Relaxed crystal structures

SmBiMoO5 (P4/mmm), relaxed in r2SCAN+rVV10:
{"group": "P4/mmm", "cell": {"a": 5.672, "c": 8.137}, "sites": [["Sm", "2e", 0, 0.5, 0.5], ["Bi", "2g", 0, 0, 0.24], ["Mo", "2h", 0.5, 0.5, 0.2282], ["O", "1b", 0, 0, 0.5], ["O", "1c", 0.5, 0.5, 0], ["O", "8r", 0.2687, 0.2687, 0.3182]]}

SmBiMoO5 (P-1), relaxed in r2SCAN+rVV10:
{"group": "P-1", "cell": {"a": 5.589, "b": 5.627, "c": 15.207, "alpha": 88.11, "beta": 86.68, "gamma": 89.82}, "sites": [["Sm", "2i", 0.7362, -0.0076, 0.0772], ["Sm", "2i", 0.2367, 0.4953, 0.0774], ["Mo", "2i", 0.2211, 0.0053, 0.256], ["Mo", "2i", 0.7197, 0.4475, 0.2561], ["Bi", "2i", 0.7678, -0.005, 0.4452], ["Bi", "2i", 0.2778, 0.5437, 0.4456], ["O", "2i", -0.0057, 0.2496, 0.0001], ["O", "2i", 0.4928, 0.2504, 0.0002], ["O", "2i", 0.3945, 0.1466, 0.3335], ["O", "2i", 0.0397, 0.8148, 0.3264], ["O", "2i", 0.3816, 0.8323, 0.1767], ["O", "2i", 0.0317, 0.1872, 0.1866], ["O", "2i", 0.8782, 0.2896, 0.3427], ["O", "2i", 0.5252, 0.6282, 0.3234], ["O", "2i", 0.8823, 0.6458, 0.1831], ["O", "2i", 0.5419, 0.2998, 0.1801]]}

SmBiMoO5 (C2/m), relaxed in r2SCAN+rVV10:
{"group": "C2/m", "cell": {"a": 12.402, "b": 5.698, "c": 8.637, "beta": 132.14}, "sites": [["Sm", "4i", 0.125, 0, 0.9431], ["Bi", "4i", 0.177, 0.5, 0.2556], ["Mo", "4h", 0.5, 0.2101, 0.5], ["O", "8j", 0.3066, 0.2493, 0.2093], ["O", "4i", 0.5762, 0, 0.4083], ["O", "4i", 0.5629, 0.5, 0.4188], ["O", "4g", 0, 0.2508, 0]]}

SmBiMoO5 (P-1), relaxed in r2SCAN+rVV10:
{"group": "P-1", "cell": {"a": 5.334, "b": 5.388, "c": 34.315, "alpha": 86.72, "beta": 90.46, "gamma": 90.01}, "sites": [["Mo", "2i", 0.0068, 0.2073, 0.0428], ["Sm", "2i", 0.5254, 0.7392, 0.0408], ["O", "2i", 0.2414, 0.3849, 0.0152], ["O", "2i", 0.7772, 0.1011, 0.0075], ["O", "2i", 0.2475, 0.023, 0.0712], ["O", "2i", 0.8539, 0.4516, 0.0665], ["Sm", "2i", 0.5413, 0.2024, 0.1196], ["Sm", "2i", 0.048, 0.7141, 0.1206], ["O", "2i", 0.7792, 0.9614, 0.0817], ["O", "2i", 0.3705, 0.5397, 0.0934], ["O", "2i", 0.8709, 0.3659, 0.1492], ["O", "2i", 0.2776, -0.0265, 0.1606], ["Mo", "2i", 0.5283, 0.7072, 0.2036], ["Bi", "2i", 0.0533, 0.1928, 0.1978], ["O", "2i", 0.7658, 0.8614, 0.1745], ["O", "2i", 0.3319, 0.4961, 0.177], ["O", "2i", 0.6909, 0.4755, 0.2334], ["O", "2i", 0.4077, 0.9284, 0.2362], ["Mo", "2i", 0.0551, 0.6796, 0.2886], ["Sm", "2i", 0.553, 0.1816, 0.2882], ["O", "2i", 0.2147, 0.464, 0.2596], ["O", "2i", 0.8909, 0.9237, 0.2622], ["O", "2i", 0.2833, 0.8353, 0.3162], ["O", "2i", 0.8231, 0.5019, 0.3145], ["Mo", "2i", 0.0526, 0.1611, 0.3664], ["O", "2i", 0.2939, 0.3131, 0.3379], ["O", "2i", 0.8069, 0.0145, 0.3403], ["O", "2i", 0.1986, -0.0645, 0.399], ["O", "2i", 0.9126, 0.3788, 0.3957], ["Bi", "2i", 0.542, 0.6595, 0.3945], ["Bi", "2i", 0.5412, 0.2697, 0.4644], ["Bi", "2i", -0.1507, 0.749, 0.4689]]}

SmBiMoO5 (P4/m), relaxed in r2SCAN+rVV10:
{"group": "P4/m", "cell": {"a": 8.761, "c": 5.876}, "sites": [["Sm", "4j", 0.1123, 0.3181, 0], ["Bi", "4k", 0.1721, 0.6017, 0.5], ["Mo", "2g", 0, 0, 0.2954], ["Mo", "2h", 0.5, 0.5, 0.2036], ["O", "4i", 0, 0.5, 0.2538], ["O", "8l", 0.0937, 0.8075, 0.2291], ["O", "8l", 0.3024, 0.4139, 0.2597]]}

SmBiMoO5 (P-1), relaxed in r2SCAN+rVV10:
{"group": "P-1", "cell": {"a": 5.337, "b": 5.283, "c": 34.798, "alpha": 86.83, "beta": 91.3, "gamma": 89.18}, "sites": [["Mo", "2i", 0.0073, 0.2165, 0.0423], ["Sm", "2i", 0.5269, 0.7429, 0.0412], ["O", "2i", 0.2511, 0.3825, 0.0156], ["O", "2i", 0.7721, 0.1014, 0.009], ["O", "2i", 0.226, 0.003, 0.0697], ["O", "2i", 0.8774, 0.4837, 0.0645], ["Bi", "2i", 0.5321, 0.1978, 0.1239], ["Sm", "2i", 0.0386, 0.707, 0.1209], ["O", "2i", 0.765, 0.9906, 0.0832], ["O", "2i", 0.3939, 0.5406, 0.0959], ["O", "2i", 0.8608, 0.3564, 0.1472], ["O", "2i", 0.246, -0.0872, 0.1687], ["Mo", "2i", 0.4885, 0.7075, 0.2026], ["Sm", "2i", 0.022, 0.1897, 0.2039], ["O", "2i", 0.7403, 0.8547, 0.1775], ["O", "2i", 0.3302, 0.4508, 0.1785], ["O", "2i", 0.6751, 0.4616, 0.2324], ["O", "2i", 0.3723, 0.9184, 0.239], ["Mo", "2i", 0.0367, 0.6819, 0.2845], ["Sm", "2i", 0.5352, 0.1855, 0.2863], ["O", "2i", 0.1848, 0.443, 0.2565], ["O", "2i", 0.8747, 0.9449, 0.259], ["O", "2i", 0.2624, 0.821, 0.3137], ["O", "2i", 0.8058, 0.5188, 0.3107], ["Mo", "2i", 0.0392, 0.1637, 0.3645], ["O", "2i", 0.2772, 0.3072, 0.3358], ["O", "2i", 0.7929, 0.022, 0.338], ["O", "2i", 0.1826, -0.0663, 0.3973], ["O", "2i", 0.9046, 0.3931, 0.3928], ["Bi", "2i", 0.5348, 0.6606, 0.394], ["Bi", "2i", 0.5253, 0.2712, 0.4642], ["Bi", "2i", -0.1505, 0.7482, 0.4671]]}

SmBiMoO5 (P-1), relaxed in r2SCAN+rVV10:
{"group": "P-1", "cell": {"a": 6.645, "b": 7.594, "c": 9.348, "alpha": 101.69, "beta": 108.68, "gamma": 90.08}, "sites": [["Sm", "2i", 0.2427, 0.1199, 0.4749], ["Sm", "2i", 0.2532, 0.6189, 0.484], ["Bi", "2i", 0.0612, 0.2157, 0.8626], ["Bi", "2i", 0.106, 0.7098, 0.844], ["Mo", "2i", 0.4369, 0.5419, 0.1647], ["Mo", "2i", 0.4386, 0.0401, 0.1646], ["O", "2i", -0.0029, 0.8452, 0.3731], ["O", "2i", -0.0003, 0.3455, 0.395], ["O", "2i", 0.1576, 0.0844, 0.2047], ["O", "2i", 0.1585, 0.5194, 0.2091], ["O", "2i", 0.3019, 0.0149, 0.9173], ["O", "2i", 0.3023, 0.4439, 0.9173], ["O", "2i", 0.3947, 0.7884, 0.1524], ["O", "2i", 0.433, 0.9084, 0.5999], ["O", "2i", 0.434, 0.3907, 0.5978], ["O", "2i", 0.4672, 0.7023, 0.8097]]}
